Relaxed structures from a DFT study of these cases:
- Mo in place of one W atom in the top plane of the W(100) surface
- Mo in place of one W atom 1.5 Å below the W(100) surface
- Mo in place of one W atom 3.1 Å below the W(100) surface
- Mo in place of one W atom 4.6 Å below the W(100) surface

They can include metastable forms, forms that only their symmetry keeps from distorting, and reference structures, such as a clean host or a free molecule. Many lattices were held, and may come from another functional. Learned potentials proposed many of the starting structures, and made any amorphous part.

A slab (1 Mo and 55 W atoms), relaxed in rev-vdW-DF2 with the first 16 atoms held:
56
Lattice="8.9724 0 0 0 8.9724 0 0 0 23" pbc="T T F"
W 2.243 0 5.5
W 6.729 0 5.5
W 0 2.243 5.5
W 4.486 2.243 5.5
W 2.243 4.486 5.5
W 6.729 4.486 5.5
W 0 6.729 5.5
W 4.486 6.729 5.5
W 0 0 7.086
W 4.486 0 7.086
W 2.243 2.243 7.086
W 6.729 2.243 7.086
W 0 4.486 7.086
W 4.486 4.486 7.086
W 2.243 6.729 7.086
W 6.729 6.729 7.086
W 2.245 0 8.66
W 6.731 0 8.661
W 4.484 2.243 8.661
W 8.97 2.243 8.661
W 2.245 4.486 8.66
W 6.731 4.486 8.661
W 4.484 6.729 8.66
W 8.97 6.729 8.661
W 0.001 0.001 10.249
W 4.488 0.001 10.249
W 2.242 2.243 10.25
W 6.727 2.243 10.25
W 0.001 4.486 10.249
W 4.488 4.485 10.249
W 2.241 6.729 10.247
W 6.727 6.729 10.248
W 2.259 0.003 11.819
W 6.742 0.001 11.822
W 4.469 2.243 11.823
W 8.959 2.243 11.821
W 2.259 4.483 11.819
W 6.742 4.485 11.821
W 4.471 6.729 11.819
W 8.957 6.729 11.818
W 0.042 0.001 13.42
W 4.523 0.001 13.426
W 2.212 2.243 13.432
W 6.689 2.243 13.422
W 0.042 4.485 13.421
W 4.523 4.486 13.426
W 2.205 6.729 13.414
W 6.689 6.729 13.418
Mo 4.228 2.242 14.907
W 8.72 2.242 14.891
W 2.472 4.502 14.883
W 6.978 4.491 14.891
W 4.239 6.729 14.889
W 8.72 6.729 14.893
W 2.472 8.957 14.883
W 6.978 8.968 14.891

A slab (1 Mo and 55 W atoms), relaxed in rev-vdW-DF2 with the first 16 atoms held:
56
Lattice="8.9724 0 0 0 8.9724 0 0 0 23" pbc="T T F"
W 2.243 0 5.5
W 6.729 0 5.5
W 0 2.243 5.5
W 4.486 2.243 5.5
W 2.243 4.486 5.5
W 6.729 4.486 5.5
W 0 6.729 5.5
W 4.486 6.729 5.5
W 0 0 7.086
W 4.486 0 7.086
W 2.243 2.243 7.086
W 6.729 2.243 7.086
W 0 4.486 7.086
W 4.486 4.486 7.086
W 2.243 6.729 7.086
W 6.729 6.729 7.086
W 2.245 0 8.661
W 6.731 0 8.661
W 4.485 2.243 8.661
W 8.971 2.243 8.661
W 2.245 4.487 8.661
W 6.731 4.486 8.661
W 4.484 6.729 8.661
W 8.97 6.729 8.661
W 0.002 0.001 10.249
W 4.487 0 10.248
W 2.242 2.243 10.249
W 6.729 2.243 10.25
W 0.002 4.485 10.249
W 4.487 4.486 10.248
W 2.241 6.729 10.249
W 6.727 6.729 10.248
W 2.258 0.003 11.821
W 6.745 0 11.82
W 4.471 2.243 11.819
W 8.961 2.243 11.824
W 2.258 4.483 11.821
W 6.745 4.486 11.82
W 4.469 6.729 11.819
W 8.955 6.729 11.821
W 0.039 0.002 13.421
W 4.524 0 13.419
Mo 2.208 2.243 13.425
W 6.687 2.243 13.422
W 0.039 4.485 13.422
W 4.524 4.486 13.419
W 2.199 6.729 13.417
W 6.685 6.729 13.421
W 6.979 0.002 14.894
W 4.227 2.243 14.88
W 8.714 2.243 14.893
W 2.49 4.493 14.887
W 6.979 4.485 14.894
W 4.226 6.729 14.893
W 8.715 6.729 14.894
W 2.489 8.967 14.887

A slab (1 Mo and 55 W atoms), relaxed in rev-vdW-DF2 with the first 16 atoms held:
56
Lattice="8.9724 0 0 0 8.9724 0 0 0 23" pbc="T T F"
W 2.243 0 5.5
W 6.729 0 5.5
W 0 2.243 5.5
W 4.486 2.243 5.5
W 2.243 4.486 5.5
W 6.729 4.486 5.5
W 0 6.729 5.5
W 4.486 6.729 5.5
W 0 0 7.086
W 4.486 0 7.086
W 2.243 2.243 7.086
W 6.729 2.243 7.086
W 0 4.486 7.086
W 4.486 4.486 7.086
W 2.243 6.729 7.086
W 6.729 6.729 7.086
W 2.245 0 8.661
W 6.731 0 8.661
W 4.484 2.244 8.661
W 8.971 2.244 8.661
W 2.245 4.486 8.661
W 6.731 4.486 8.661
W 4.484 6.729 8.661
W 8.971 6.729 8.661
W 0.002 0 10.248
W 4.487 0 10.249
W 2.241 2.245 10.25
W 6.728 2.243 10.248
W 0.003 4.486 10.25
W 2.241 6.727 10.25
W 6.728 6.729 10.248
W 4.485 4.486 10.25
W 2.259 0 11.819
W 6.745 0 11.82
W 4.471 2.243 11.82
W 8.957 2.243 11.819
Mo 2.257 4.486 11.82
W 6.745 4.486 11.82
W 4.471 6.729 11.82
W 8.957 6.73 11.819
W 0.042 0 13.42
W 4.527 0 13.421
W 2.202 2.246 13.42
W 6.689 2.244 13.421
W 0.046 4.486 13.419
W 4.527 4.486 13.421
W 2.202 6.727 13.42
W 6.689 6.728 13.421
W 2.494 0 14.889
W 6.984 0 14.892
W 4.232 2.246 14.891
W 8.723 2.243 14.891
W 2.498 4.486 14.898
W 6.987 4.486 14.89
W 4.232 6.727 14.891
W 8.723 6.73 14.891

A slab (1 Mo and 55 W atoms), relaxed in rev-vdW-DF2 with the first 16 atoms held:
56
Lattice="8.9724 0 0 0 8.9724 0 0 0 23" pbc="T T F"
W 2.243 0 5.5
W 6.729 0 5.5
W 0 2.243 5.5
W 4.486 2.243 5.5
W 2.243 4.486 5.5
W 6.729 4.486 5.5
W 0 6.729 5.5
W 4.486 6.729 5.5
W 0 0 7.086
W 4.486 0 7.086
W 2.243 2.243 7.086
W 6.729 2.243 7.086
W 0 4.486 7.086
W 4.486 4.486 7.086
W 2.243 6.729 7.086
W 6.729 6.729 7.086
W 6.731 0 8.661
W 4.484 2.243 8.661
W 8.971 2.243 8.661
W 2.245 4.488 8.661
W 6.731 4.487 8.661
W 0 6.729 8.661
W 4.483 6.729 8.661
W 2.245 8.971 8.661
W 0.002 0 10.248
W 4.488 0 10.247
W 2.241 2.243 10.247
W 6.728 2.243 10.247
W 0.002 4.486 10.248
W 4.488 4.486 10.247
Mo 2.242 6.729 10.247
W 6.728 6.729 10.247
W 6.744 0 11.818
W 4.47 2.243 11.818
W 8.957 2.243 11.818
W 2.259 4.488 11.817
W 6.744 4.487 11.819
W 4.469 6.729 11.817
W 8.959 6.729 11.817
W 2.259 8.97 11.817
W 0.041 0 13.419
W 4.526 -0.001 13.419
W 2.203 2.243 13.418
W 6.688 2.243 13.42
W 0.041 4.487 13.419
W 4.526 4.487 13.419
W 2.202 6.729 13.42
W 6.689 6.729 13.418
W 2.495 0 14.891
W 6.982 0.001 14.891
W 4.234 2.243 14.891
W 8.72 2.243 14.891
W 2.495 4.486 14.891
W 6.982 4.486 14.891
W 4.236 6.73 14.891
W 8.72 6.729 14.891
